Relaxed crystal structures

Sn4Se3S (Pmn21), relaxed in HSE06:
{"group": "Pmn2_1", "cell": {"a": 11.986, "b": 6.314, "c": 6.069}, "sites": [["Sn", "2a", 0, 0.2265, 0], ["Sn", "2a", 0, 0.7838, 0.5195], ["Sn", "4b", 0.2453, 0.7768, 0.0001], ["Se", "2a", 0, 0.2139, 0.4638], ["Se", "4b", 0.2502, 0.2078, 0.9659], ["S", "2a", 0, 0.8175, 0.9584]]}

Si4Se3S (Pmn21), relaxed in HSE06:
{"group": "Pmn2_1", "cell": {"a": 10.956, "b": 5.535, "c": 5.485}, "sites": [["Si", "2a", 0, 0.2063, 0], ["Si", "2a", 0, 0.7874, 0.5309], ["Si", "4b", 0.252, 0.7201, 0.0084], ["Se", "2a", 0, 0.2313, 0.4631], ["Se", "4b", 0.2497, 0.2684, 0.9608], ["S", "2a", 0, 0.7961, 0.9522]]}

Sn4Te3S (Pmn21), relaxed in HSE06:
{"group": "Pmn2_1", "cell": {"a": 12.506, "b": 6.358, "c": 6.35}, "sites": [["Sn", "2a", 0, 0.2064, 0], ["Sn", "2a", 0, 0.7732, 0.5545], ["Sn", "4b", 0.2423, 0.7622, 0.0071], ["Te", "2a", 0, 0.2451, 0.4876], ["Te", "4b", 0.2506, 0.2485, 0.986], ["S", "2a", 0, 0.7965, 0.9692]]}

Ge4Te3S (Pmn21), relaxed in HSE06:
{"group": "Pmn2_1", "cell": {"a": 11.752, "b": 6.04, "c": 5.991}, "sites": [["Ge", "2a", 0, 0.1941, 0], ["Ge", "2a", 0, 0.7891, 0.5584], ["Ge", "4b", 0.2451, 0.7831, 0.011], ["Te", "2a", 0, 0.2436, 0.4735], ["Te", "4b", 0.2505, 0.2487, 0.9725], ["S", "2a", 0, 0.8013, 0.9611]]}

Sn4Se3S (Pm), relaxed in HSE06:
{"group": "Pm", "cell": {"a": 4.595, "b": 4.096, "c": 11.582, "beta": 90.17}, "sites": [["Sn", "1a", 0, 0, 0], ["Sn", "1a", 0.2354, 0, 0.5018], ["Sn", "1b", 0.4663, 0.5, 0.2547], ["Sn", "1b", 0.7404, 0.5, 0.7646], ["Se", "1a", 0.3421, 0, 0.7371], ["Se", "1a", 0.8669, 0, 0.2318], ["Se", "1b", 0.8383, 0.5, 0.5309], ["S", "1b", 0.3618, 0.5, 0.033]]}

Ge4Se3S (Pm), relaxed in HSE06:
{"group": "Pm", "cell": {"a": 4.517, "b": 3.775, "c": 11.041, "beta": 90.39}, "sites": [["Ge", "1a", 0, 0, 0], ["Ge", "1a", 0.246, 0, 0.5058], ["Ge", "1b", 0.4696, 0.5, 0.2412], ["Ge", "1b", 0.7515, 0.5, 0.7526], ["Se", "1a", 0.3721, 0, 0.7321], ["Se", "1a", 0.8498, 0, 0.2232], ["Se", "1b", 0.8676, 0.5, 0.527], ["S", "1b", 0.3451, 0.5, 0.0288]]}
